Relaxed structures: amorphous SiO2/HfO2 with an oxide layer of 75% Ge and 25% Hg

Each slab has the added oxide between SiO2 below and HfO2 above. Learned potentials melted, quenched and relaxed it. DFT then relaxed only its middle, for up to 12 steps.

A slab (Ge6Hf24Hg2O110Si24), relaxed in r2SCAN:
166
Lattice="10.5 0 0 0 10.5 0 0 0 29" pbc="T T F"
O 4.976 3.59 5.198
O 7.311 4.863 5.25
O 5.118 6.359 5.258
O 6.064 8.851 5.31
O 5.819 0.955 5.399
O 8.28 0.032 5.531
O 8.697 2.614 5.504
O 0.345 1.408 5.577
O 3.318 1.573 5.676
Si 5.746 4.946 5.714
Si 4.845 2.131 5.95
O 3.46 8.271 5.913
Si 6.719 10.214 5.935
O 9.864 5.05 6.007
Si 5.002 7.804 5.988
Si 9.296 1.217 6.08
Si 8.514 4.124 6.062
Si 1.825 1.175 6.254
O 1.703 10.051 6.26
O 1.164 7.209 6.465
Si 2.095 8.552 6.74
Si 0.31 5.913 7.039
O 5.679 4.941 7.347
O 1.847 2.175 7.542
O 5.481 2.404 7.46
O 7.958 3.794 7.558
O 5.318 7.782 7.588
O 6.62 9.999 7.572
O 9.252 0.925 7.71
O 1.253 4.799 7.772
Si 6.4 3.652 8.031
O 9.771 6.56 8.065
O 2.117 8.838 8.338
Si 1.799 3.466 8.521
Si 5.643 9.071 8.521
O 8.858 8.914 8.739
O 4.357 10.012 8.839
Si 8.978 0.031 9.057
Si 9.355 7.471 9.306
O 3.109 3.85 9.42
Si 2.878 9.754 9.421
O 0.707 2.887 9.598
O 6.46 3.582 9.606
O 2.274 0.701 9.764
O 10.256 0.354 10.004
O 7.719 0.474 10.01
O 8.211 6.591 10.037
O 6.045 8.438 9.963
Si 0.92 1.427 10.293
O 0.069 7.707 10.362
O 3.317 6.134 10.71
O 2.845 8.865 10.737
Si 3.39 4.52 10.893
Si 6.35 3.622 11.201
O 4.812 4.04 11.505
Si 3.089 7.509 11.548
Si 7.298 0.645 11.586
Si 8.043 6.213 11.61
Si 5.955 8.42 11.602
O 6.68 2.141 11.784
O 7.353 4.757 11.789
O 1.071 1.728 11.86
O 2.306 4.132 12.028
Si 0.108 7.473 11.978
O 6.225 9.981 12.002
O 9.561 6.23 12.244
O 7.095 7.412 12.187
O 4.544 7.85 12.23
O 1.687 7.326 12.391
O 8.561 0.461 12.581
O 9.889 8.688 12.74
Ge 1.296 3.06 12.933
Si 9.509 10.043 13.516
O 10.306 3.604 13.62
O 0.435 0.261 13.727
O 2.133 2.285 14.416
O 1.593 5.37 14.409
Ge 1.403 0.73 15.049
Ge 0.063 4.714 15.013
O 8.816 9.786 14.956
O 9.029 5.603 15.107
O 2.891 10.318 15.197
Hg 3.722 3.203 15.529
Hg 2.949 6.318 15.579
O 6.824 7.522 16.131
O 5.295 4.104 16.266
O 0.338 0.501 16.431
O 0.491 3.889 16.431
Ge 8.239 6.537 16.353
O 4.113 7.865 16.446
O 1.413 8.16 16.433
Ge 2.869 9.112 16.491
Ge 9.336 9.628 16.635
O 9.422 7.806 16.8
O 7.493 5.621 17.709
O 7.977 10.116 17.676
Hf 5.906 7.588 17.919
O 2.657 10.076 17.924
O 2.037 5.831 18.03
O 2.097 2.425 18.092
O 7.304 2.434 18.102
O 4.809 2.269 18.19
Hf 5.955 4.047 18.244
O 10.005 5.794 18.214
O 4.87 5.913 18.247
Hf 0.696 7.438 18.245
O 5.211 9.474 18.208
O 10.342 9.478 18.266
O 10.079 2.375 18.401
Hf 0.801 4.098 18.436
Hf 6.189 0.759 18.524
Hf 0.908 0.814 18.592
O 7.494 7.759 19.284
O 2.254 7.846 19.526
Hf 3.391 5.96 19.639
Hf 3.412 2.442 19.688
Hf 8.603 2.495 19.708
Hf 8.588 5.9 19.652
Hf 8.743 9.444 19.68
Hf 3.602 9.456 19.697
O 7.438 4.253 19.839
O 2.264 4.189 19.925
O 7.495 0.625 20.005
O 4.775 4.123 20.038
O 2.276 0.685 20.063
O 4.834 0.676 20.14
O 4.718 7.7 20.119
O 9.961 7.669 20.086
O 10.026 0.61 20.167
O 9.974 4.204 20.151
O 3.607 2.431 21.797
O 8.858 2.427 21.796
O 3.609 5.924 21.792
O 8.856 5.929 21.792
O 3.606 9.44 21.789
O 8.855 9.439 21.788
O 0.882 2.429 21.995
O 6.132 2.426 21.986
O 0.879 5.926 21.989
O 6.13 5.922 21.992
O 0.88 9.431 21.985
O 6.129 9.425 21.989
Hf 5.013 0.676 22.278
Hf 10.264 0.679 22.28
Hf 5.014 4.173 22.283
Hf 10.266 4.176 22.284
Hf 5.019 7.674 22.279
Hf 10.267 7.679 22.276
Hf 2.35 2.427 23.383
Hf 7.597 2.423 23.378
Hf 2.352 5.926 23.374
Hf 7.602 5.923 23.377
Hf 2.351 9.431 23.373
Hf 7.602 9.428 23.374
O 3.643 7.68 23.744
O 8.894 7.68 23.745
O 1.198 0.676 23.807
O 3.64 0.679 23.751
O 6.446 0.676 23.803
O 8.889 0.675 23.753
O 1.201 4.18 23.809
O 3.642 4.178 23.755
O 6.449 4.171 23.808
O 8.889 4.178 23.752
O 1.205 7.679 23.797
O 6.455 7.674 23.804

A slab (Ge6Hf24Hg2O110Si24), relaxed in r2SCAN:
166
Lattice="10.5 0 0 0 10.5 0 0 0 30" pbc="T T F"
O 4.485 0.013 5.177
O 4.401 7.62 5.24
O 4.502 2.638 5.724
O 2.312 8.982 5.817
Si 3.951 9.093 5.776
O 3.802 5.15 5.919
Si 5.057 1.201 6.174
O 6.688 1.162 6.339
Si 4.222 6.594 6.521
O 2.048 3.235 6.552
Si 3.596 3.694 6.568
O 0.42 6.954 6.954
Si 1.615 8.083 7.027
O 8.996 0.065 7.226
O 10.227 4.294 7.177
O 4.698 9.013 7.24
O 5.656 6.439 7.263
O 2.917 7.122 7.435
O 8.428 6.353 7.453
Si 7.608 0.792 7.655
O 4.47 0.941 7.691
Si 0.862 3.185 7.652
Si 9.959 5.845 7.693
O 0.477 1.61 7.835
O 0.916 9.347 7.827
Si 10.395 0.1 8.088
O 4.059 3.789 8.115
Si 6.963 6.134 8.155
O 6.933 4.547 8.446
Si 5.059 10.08 8.388
O 8.03 2.126 8.527
O 6.671 10.283 8.554
O 1.39 3.783 9.078
Si 7.356 3.289 9.332
O 10.14 6.148 9.321
O 6.806 7.088 9.424
Si 4.485 3.527 9.648
O 4.27 9.913 9.729
O 10.009 10.446 9.663
O 5.9 2.699 9.848
O 8.719 3.651 10.166
O 3.287 2.746 10.435
O 4.792 4.879 10.523
Si 1.684 3.122 10.601
Si 9.944 6.753 10.811
O 0.799 1.8 10.905
Si 6.997 7.634 10.928
Si 0.208 0.291 11.089
O 8.64 7.737 11.058
O 6.193 9.008 11.184
O 0.85 7.38 11.333
Si 4.635 9.518 11.253
O 1.529 9.88 11.33
O 3.542 8.283 11.439
Si 8.697 4.193 11.671
O 7.106 4.266 11.834
O 9.582 5.527 11.837
Si 5.686 5.05 11.883
O 6.202 6.583 11.883
Si 1.98 8.433 11.862
O 1.506 4.007 11.972
O 4.414 0.282 12.205
O 9.708 10.467 12.322
Hg 4.725 2.195 12.677
O 9.404 3.174 12.716
O 4.96 4.231 13.121
O 2.063 8.327 13.499
O 7.331 8.461 13.725
Hf 0.85 4.036 13.916
O 4.698 8.815 13.851
Hf 8.811 9.777 14.012
O 7.873 0.969 14.225
Ge 8.648 2.506 14.229
O 5.649 6.378 14.349
O 7.521 3.771 14.408
Si 5.964 7.958 14.416
Si 3.182 9.133 14.381
O 2.69 0.16 14.523
O 2.14 2.531 14.728
O 10.308 2.431 14.845
O 10.087 5.19 15.008
O 2.399 4.921 15.077
O 0.047 10.209 15.051
Ge 1.279 0.992 15.263
Hf 6.104 4.769 15.316
O 4.738 3.061 15.515
Ge 3.064 3.543 15.926
O 3.329 8.597 15.909
O 5.39 0.413 16.011
O 6.077 8.149 16.048
O 8.707 9.002 16.026
O 7.691 5.726 16.271
Si 9.302 5.341 16.421
Ge 5.72 1.945 16.658
O 7.286 2.669 16.733
Hg 2.51 6.947 16.726
O 1.005 1.007 16.981
O 5.128 5.062 17.115
Hf 4.879 9.389 17.247
Hf 10.123 9.999 17.233
O 9.594 6.669 17.324
Hf 7.702 7.778 17.319
O 9.667 4.047 17.388
O 2.522 3.228 17.548
O 8.782 0.696 18.096
O 1.476 5.923 18.07
O 1.065 8.854 18.073
O 3.462 0.05 18.207
O 5.012 2.293 18.18
O 6.598 9.39 18.268
Hf 8.356 2.623 18.584
O 4.095 8.037 18.558
O 8.979 8.613 18.648
Hf 0.882 4.106 18.663
Ge 5.797 5.065 18.723
O 6.528 6.729 18.924
O 7.172 4.132 19.146
Hf 0.098 7.369 19.099
Hf 3.417 1.784 19.234
O 10.147 2.747 19.696
Hf 3.021 9.156 19.707
Hf 7.827 10.118 19.877
O 7.296 1.631 20.019
O 0.158 5.434 19.992
O 2.196 3.399 20.105
O 4.734 5.366 20.114
O 1.939 0.773 20.512
O 1.51 8.078 20.475
O 9.663 10.168 20.478
Ge 5.779 7.097 20.582
O 4.615 2.517 20.692
O 4.26 10.431 20.722
O 7.003 8.438 20.923
O 9.687 7.476 21.055
O 4.254 7.765 21.265
Hf 0.76 2.255 21.416
Hf 3.598 4.066 21.654
Hf 6.271 2.155 21.822
Hf 0.458 5.891 21.95
O 6.688 6.166 21.859
Hf 0.301 9.275 21.879
O 7.029 0.252 22.041
O 2.485 5.623 22.186
Hf 3.388 0.531 22.42
O 0.078 3.956 22.467
Hf 8.25 7.575 22.502
O 0.036 0.788 22.563
O 2.636 2.46 22.593
O 5.27 4.083 22.695
O 2.103 9.587 22.724
O 8.058 2.663 22.758
O 1.016 7.497 22.972
Hf 3.107 7.655 22.976
O 9.193 9.254 23.119
O 5.104 1.274 23.244
O 9.314 5.997 23.208
Hf 8.826 0.912 23.679
Hf 5.911 5.797 23.718
O 4.224 9.388 23.676
Hf 6.144 9.839 23.658
O 6.71 7.867 23.828
Hf 8.95 4.039 23.893
O 4.157 6.528 24.22
O 7.296 4.798 24.692
O 7.384 0.22 24.848
O 9.549 2.384 24.797

A slab (Ge6Hf24Hg2O110Si24), relaxed in r2SCAN:
166
Lattice="10.5 0 0 0 10.5 0 0 0 29" pbc="T T F"
O 0.985 2.749 5.15
O 1.237 5.369 5.277
O 4.037 5.784 5.348
O 2.121 0.061 5.524
O 10.129 0.573 5.525
O 2.299 7.861 5.502
O 9.185 4.072 5.733
Si 0.334 4.105 5.847
O 6.572 4.59 5.836
Si 2.515 6.272 5.825
O 8.583 8.67 5.83
Si 1.067 1.28 5.859
O 7.373 2.01 5.912
O 6.233 7.219 5.896
Si 5.492 5.781 6.162
Si 7.741 3.559 6.364
Si 1.964 9.177 6.399
Si 9.562 9.841 6.438
O 6.373 9.893 6.369
Si 7.108 8.425 6.528
Si 7.122 0.737 6.927
O 0.416 9.106 6.949
O 1.441 1.63 7.428
O 0.587 4.054 7.448
O 2.531 6.176 7.443
O 8.574 0.166 7.454
O 5.068 5.57 7.722
O 2.905 9.26 7.725
O 7.752 3.458 8.019
O 3.155 3.699 7.993
O 7.347 8.009 8.088
O 6.284 1.317 8.184
Si 1.657 3.068 8.165
Si 3.575 5.255 8.277
Si 6.867 2.557 9.09
Si 2.844 9.185 9.357
Si 8.134 7.726 9.467
O 9.393 8.728 9.506
O 1.45 3.031 9.721
O 3.276 5.664 9.789
O 8.738 6.24 9.813
O 1.481 8.403 9.781
O 5.738 3.463 9.868
O 4.073 8.226 9.906
O 2.778 0.157 10.111
O 7.792 1.839 10.24
Si 0.132 8.936 10.5
O 7.079 8.111 10.62
Si 4.04 6.783 10.679
O 0.314 0.001 10.835
O 5.455 6.013 10.906
O 10.073 4.125 11.014
Si 8.911 5.243 11.104
Si 1.047 3.484 11.199
Si 5.947 4.479 11.167
O 6.003 0.105 11.324
Si 1.737 0.581 11.342
O 7.545 4.469 11.304
Si 7.404 0.998 11.569
Si 6.823 9.226 11.724
O 1.351 2.061 11.925
O 10.476 8.154 11.895
O 8.218 10.103 11.948
O 1.949 4.536 12.005
O 3.234 7.012 12.063
O 9.139 6.046 12.49
O 5.365 3.964 12.575
O 2.299 10.332 12.658
O 7.342 1.929 12.874
Ge 2.382 5.85 13.036
O 6.149 8.447 12.965
Si 10.075 7.195 13.102
O 4.34 1.624 13.829
O 0.939 6.585 13.755
Ge 3.244 0.316 14.031
Hf 5.977 2.683 13.998
O 9.126 7.905 14.223
O 3.389 5.359 14.362
Si 5.583 8.886 14.422
O 4.036 9.318 14.409
O 6.543 10.108 14.888
O 9.532 0.23 15.091
Hg 6.401 5.932 15.243
O 7.014 4.054 15.298
O 2.238 0.597 15.409
O 5.564 7.68 15.487
Ge 9.309 9.06 15.5
O 6.338 1.891 15.965
Hg 2.898 6.311 16.044
Hf 0.513 1.042 16.13
O 0.361 2.978 16.215
O 0.266 8.621 16.364
Ge 6.773 0.237 16.54
O 7.98 9.08 16.703
Hf 7.048 3.356 17.333
O 5.692 4.808 17.592
O 1.62 5.019 17.59
O 7.893 1.128 17.709
Ge 0.317 3.874 17.7
O 5.49 10.101 17.662
O 9.04 4.054 17.796
O 2.548 7.201 17.887
O 0.264 0.667 18.012
O 2.453 2.246 18.105
O 9.263 6.798 18.175
O 5.851 7.427 18.328
Hf 0.549 8.174 18.271
O 5.506 2.319 18.368
Hf 7.775 8.187 18.584
Hf 4.113 8.519 18.551
O 2.106 9.457 18.706
Ge 3.925 2.898 18.766
O 9.625 9.187 19.172
Hf 5.718 5.686 19.436
Hf 9.07 0.622 19.477
Hf 1.979 0.759 19.509
O 0.384 4.306 19.537
O 7.285 4.387 19.502
O 3.874 4.461 19.516
Hf 2.154 5.701 19.507
Hf 5.826 0.586 19.601
Hf 9.025 5.335 19.609
O 7.337 9.756 19.7
O 0.667 6.974 19.995
O 3.898 6.953 20.007
O 4.324 9.739 19.961
O 3.842 1.719 20.118
O 7.517 6.829 20.109
O 0.315 1.584 20.184
O 7.486 1.738 20.162
O 2.18 0.495 21.733
O 5.689 0.499 21.731
O 9.191 0.498 21.727
O 2.178 5.747 21.735
O 5.688 5.752 21.731
O 9.185 5.751 21.738
O 2.183 3.019 21.933
O 5.686 3.023 21.923
O 9.184 3.026 21.925
O 2.193 8.272 21.93
O 5.692 8.275 21.922
O 9.195 8.273 21.93
Hf 0.432 1.905 22.216
Hf 3.936 1.908 22.219
Hf 7.437 1.907 22.212
Hf 0.442 7.156 22.224
Hf 3.942 7.158 22.217
Hf 7.442 7.158 22.218
Hf 2.184 4.49 23.319
Hf 5.687 4.492 23.312
Hf 9.184 4.491 23.318
Hf 2.193 9.741 23.319
Hf 5.695 9.74 23.314
Hf 9.195 9.744 23.314
O 0.436 0.53 23.688
O 3.939 0.532 23.687
O 7.446 0.532 23.682
O 0.43 3.339 23.745
O 3.938 3.343 23.744
O 7.434 3.341 23.741
O 0.436 5.78 23.695
O 3.934 5.782 23.685
O 7.433 5.784 23.69
O 3.948 8.591 23.745
O 7.442 8.591 23.743
O 0.447 8.588 23.751

A slab (Ge6Hf24Hg2O110Si24), relaxed in r2SCAN:
166
Lattice="10.5 0 0 0 10.5 0 0 0 29" pbc="T T F"
O 5.09 1.649 5.288
O 2.459 2.173 5.303
O 3.092 10.142 5.27
O 7.808 2.2 5.553
O 2.63 7.328 5.577
Si 3.602 1.123 5.773
O 6.095 4.151 5.814
O 10.441 2.784 5.868
O 9.418 0.23 6.031
Si 6.279 2.517 6.005
O 2.141 4.635 5.961
O 0.182 6.115 6.023
Si 3.26 8.761 6.121
Si 1.507 3.139 6.2
Si 9.194 1.832 6.329
O 4.846 8.746 6.344
Si 1.749 6.162 6.353
O 8.343 5.433 6.46
O 9.32 8.074 6.588
Si 6.777 5.261 6.805
O 6.265 6.781 6.76
O 7.219 9.412 6.883
Si 9.443 6.507 6.959
Si 8.832 9.543 6.984
Si 6.088 8.315 7.25
O 3.617 1.126 7.404
O 6.202 2.205 7.604
O 2.619 8.9 7.598
O 1.699 2.822 7.795
O 8.988 1.961 7.954
O 1.749 6.509 7.961
O 6.53 4.688 8.305
Si 3.077 2.262 8.431
O 4.138 3.494 8.531
O 9.324 9.931 8.482
O 9.465 6.393 8.591
Si 5.746 3.326 8.682
Si 2.61 7.685 8.673
O 5.972 8.357 8.883
O 3.969 6.852 8.987
Si 9.012 0.851 9.257
O 2.972 1.506 9.808
Si 5.095 7.54 9.943
O 7.549 0.731 10.024
Si 9.26 6.133 10.135
O 1.842 7.788 10.117
O 6.293 3.108 10.194
O 10.165 1.095 10.446
O 8.139 5.015 10.415
O 6.257 6.731 10.681
O 8.775 7.561 10.744
O 0.172 5.717 10.783
Si 7.011 4.167 11.214
O 2.663 5.406 11.244
Si 1.503 6.554 11.177
O 4.38 8.302 11.174
Si 6.6 0.303 11.315
O 4.961 0.711 11.329
Si 3.515 1.607 11.323
Si 7.354 7.65 11.491
O 6.843 9.182 11.525
O 3.837 3.088 11.81
Si 0.45 0.912 11.906
O 2.066 1.202 12.033
O 5.781 4.743 12.124
O 7.985 3.532 12.333
Ge 3.989 4.827 12.309
O 0.374 9.861 12.408
O 1.103 7.31 12.578
O 7.265 0.934 12.652
Si 4.172 8.059 12.787
O 7.517 6.835 12.872
O 2.94 9.084 13.021
O 10.199 1.856 13.054
O 3.95 6.488 13.092
Si 1.359 8.813 13.172
Ge 8.912 2.881 13.619
O 5.293 8.454 13.914
O 4.04 4.145 14.091
Hg 5.886 3.242 14.376
O 9.616 4.39 14.388
Hf 8.485 6.266 14.434
Hg 7.164 10.394 14.374
O 9.05 8.065 14.667
O 7.683 2.425 14.822
O 1.134 8.888 14.773
O 1.567 4.925 15.195
Ge 3.288 4.869 15.564
O 7.085 6.309 15.823
Hf 5.356 7.895 15.826
O 4.116 6.309 16.022
Hf 10.326 8.453 16.108
Ge 0.085 4.529 16.151
O 6.835 9.477 16.15
O 9.787 6.158 16.332
O 3.97 9.12 16.471
O 3.691 3.529 16.624
O 9.205 3.476 16.746
O 9.456 10.108 16.673
O 1.187 4.106 17.64
O 1.241 8.473 17.709
Hf 7.903 6.235 17.762
O 1.644 1.068 17.884
O 6.441 7.779 17.864
Hf 7.933 9.736 17.872
Hf 2.89 9.764 17.919
O 7.372 1.409 18.02
O 6.908 4.325 17.995
Hf 2.957 2.668 18.197
Ge 8.229 3.03 18.164
O 9.058 7.931 18.156
O 4.167 0.932 18.329
O 9.273 5.317 18.89
O 9.593 2.678 19.284
O 4.574 5.828 19.295
O 3.861 8.785 19.265
Hf 0.335 1.043 19.447
Hf 5.81 1.281 19.42
O 4.597 3.131 19.384
Hf 0.427 4.596 19.448
Hf 0.254 8.246 19.419
O 9.524 10.062 19.397
Hf 5.353 7.642 19.533
Ge 5.78 4.533 19.601
O 6.657 9.898 19.723
O 1.698 2.834 19.91
O 6.97 6.144 19.922
O 1.231 6.416 19.867
O 1.542 9.834 19.93
O 6.95 2.971 20.003
O 0.461 1.086 21.559
O 5.711 1.081 21.571
O 0.456 4.581 21.559
O 5.706 4.575 21.573
O 0.459 8.083 21.561
O 5.708 8.071 21.572
O 2.99 1.08 21.755
O 8.239 1.078 21.764
O 2.986 4.584 21.757
O 8.233 4.575 21.773
O 2.988 8.083 21.757
O 8.236 8.078 21.767
Hf 1.873 2.832 22.038
Hf 1.872 6.332 22.041
Hf 1.873 9.832 22.041
Hf 7.122 2.826 22.059
Hf 7.122 6.327 22.059
Hf 7.125 9.828 22.055
Hf 9.714 1.079 23.15
Hf 4.457 1.079 23.151
Hf 4.455 4.58 23.153
Hf 9.714 4.577 23.151
Hf 4.455 8.079 23.153
Hf 9.712 8.079 23.151
O 0.509 2.832 23.517
O 5.752 2.826 23.532
O 0.508 6.33 23.517
O 5.753 6.324 23.532
O 0.507 9.834 23.516
O 5.751 9.828 23.522
O 3.31 2.831 23.568
O 8.567 2.825 23.584
O 3.309 6.333 23.572
O 8.568 6.33 23.581
O 3.309 9.83 23.575
O 8.566 9.83 23.581

A slab (Ge6Hf24Hg2O110Si24), relaxed in r2SCAN:
166
Lattice="10.5 0 0 0 10.5 0 0 0 29" pbc="T T F"
O 4.387 8.602 5.136
O 2.157 7.042 5.276
O 7.006 9.18 5.301
O 1.742 9.541 5.354
O 4.971 0.527 5.546
O 9.665 8.575 5.563
Si 2.89 8.423 5.711
Si 5.517 9.542 5.853
O 5.868 2.868 5.99
O 2.182 4.626 6.015
O 10.315 5.756 5.955
O 10.125 0.453 6.083
O 7.888 6.806 6.059
Si 8.16 8.385 6.135
O 8.047 4.34 6.16
Si 0.329 9.527 6.173
O 3.144 2.26 6.299
Si 1.388 6 6.253
Si 4.702 1.822 6.457
O 0.4 2.81 6.474
Si 8.85 5.644 6.624
Si 1.938 3.24 6.778
Si 7.188 3.207 6.882
O 8.286 2.009 7.038
Si 9.874 1.693 7.055
O 3.113 8.473 7.328
O 5.635 9.435 7.466
O 8.072 8.752 7.729
O 0.643 9.047 7.711
O 1.496 6.551 7.785
O 4.987 1.571 8.05
O 4.261 4.433 8.1
O 8.966 5.626 8.248
Si 1.843 8.073 8.252
O 1.97 3.516 8.363
O 6.578 3.609 8.352
O 10.328 1.296 8.54
Si 6.776 9.222 8.593
Si 5.096 3.112 8.718
Si 3.12 4.214 9.262
O 6.979 0.093 9.432
O 10.287 3.782 9.641
Si 9.531 5.209 9.7
Si 10.044 2.209 9.843
O 2.013 7.995 9.831
O 6.393 8.158 9.792
O 8.453 2.116 10.134
O 4.15 3.154 10.069
O 2.571 5.37 10.214
O 0.073 6.299 10.261
Si 1.597 6.613 10.611
Si 7.652 0.813 10.684
O 8.371 5.121 10.797
O 0.379 1.516 11.047
Si 5.919 7.861 11.336
O 4.298 7.724 11.363
O 8.798 10.399 11.416
O 6.665 1.493 11.802
O 6.44 6.414 11.862
Si 9.963 0.759 12.172
Si 7.733 5.525 12.212
O 1.75 6.968 12.178
O 6.383 9.01 12.393
Ge 3.146 7.904 12.646
O 2.873 9.633 12.758
O 9.243 1.978 12.974
Ge 7.565 2.432 12.994
O 7.276 4.141 12.962
O 0.332 10.294 13.113
O 8.748 6.37 13.169
O 2.113 1.608 13.654
Si 1.836 10.486 13.685
O 3.667 7.18 14.147
Hg 5.74 9.02 14.299
O 7.173 1.817 14.575
Si 8.789 6.744 14.76
Ge 1.788 2.76 14.932
O 2.716 4.221 14.938
O 0.106 3.275 15.007
O 8.828 8.355 15.04
O 2.037 9.893 15.176
O 4.552 1.201 15.38
O 7.462 6.112 15.418
O 10.072 5.983 15.46
Ge 5.964 2.125 15.75
Hf 3.371 5.946 15.654
O 5.458 3.755 16.157
Ge 10.074 4.412 16.213
O 4.949 9.114 16.196
Hf 3.379 0.032 16.44
O 1.961 1.827 16.411
O 5.016 6.353 16.725
Hg 8.018 9.14 16.727
O 8.491 3.927 16.83
O 2.148 6.852 16.813
Hf 6.704 5.179 16.968
O 6.584 1.623 17.334
O 0.46 4.212 17.74
O 3.308 3.849 18.102
Hf 5.165 8 18.086
O 3.256 9.13 18.075
O 0.057 9.357 18.052
O 3.477 1.226 18.207
O 7.064 6.937 18.21
O 10.118 1.629 18.276
O 9.929 6.779 18.308
O 6.706 9.521 18.331
Hf 1.597 2.471 18.363
Hf 1.315 7.789 18.378
Hf 8.266 2.487 18.483
Hf 5.014 2.702 18.559
O 6.681 3.892 18.564
O 4.244 6.682 19.221
Ge 8.476 7.272 19.244
Hf 10.191 10.475 19.594
O 8.028 0.74 19.656
Hf 3.254 5.091 19.744
Hf 10.309 5.059 19.713
O 1.526 6.24 19.685
O 1.546 0.956 19.77
O 5.388 1.009 19.801
Hf 3.274 10.334 19.758
Si 6.567 10.338 19.879
O 8.989 3.462 20.004
O 1.52 3.683 20.09
O 8.679 8.815 20.068
O 1.665 8.95 20.115
O 5.238 9.096 20.088
O 4.725 3.655 20.209
O 8.679 6.044 20.392
O 3.334 4.844 21.788
O 6.836 4.841 21.787
O 10.334 4.844 21.787
O 3.341 10.09 21.783
O 6.836 10.093 21.785
O 10.342 10.095 21.782
O 3.337 2.316 21.974
O 6.833 2.315 21.978
O 10.335 2.318 21.98
O 3.335 7.565 21.984
O 6.839 7.563 21.975
O 10.332 7.567 21.981
Hf 1.586 3.433 22.267
Hf 5.084 3.435 22.269
Hf 8.584 3.433 22.269
Hf 1.585 8.681 22.266
Hf 5.088 8.681 22.267
Hf 8.585 8.683 22.266
Hf 3.338 0.846 23.365
Hf 6.834 0.848 23.369
Hf 10.337 0.846 23.367
Hf 3.332 6.095 23.374
Hf 6.835 6.097 23.371
Hf 10.33 6.096 23.372
O 1.583 4.8 23.742
O 5.082 4.803 23.744
O 8.583 4.803 23.742
O 1.59 10.05 23.738
O 5.089 10.053 23.74
O 8.589 10.056 23.734
O 1.589 1.991 23.79
O 5.083 1.996 23.797
O 8.583 1.996 23.796
O 1.579 7.242 23.796
O 5.088 7.244 23.794
O 8.581 7.248 23.801
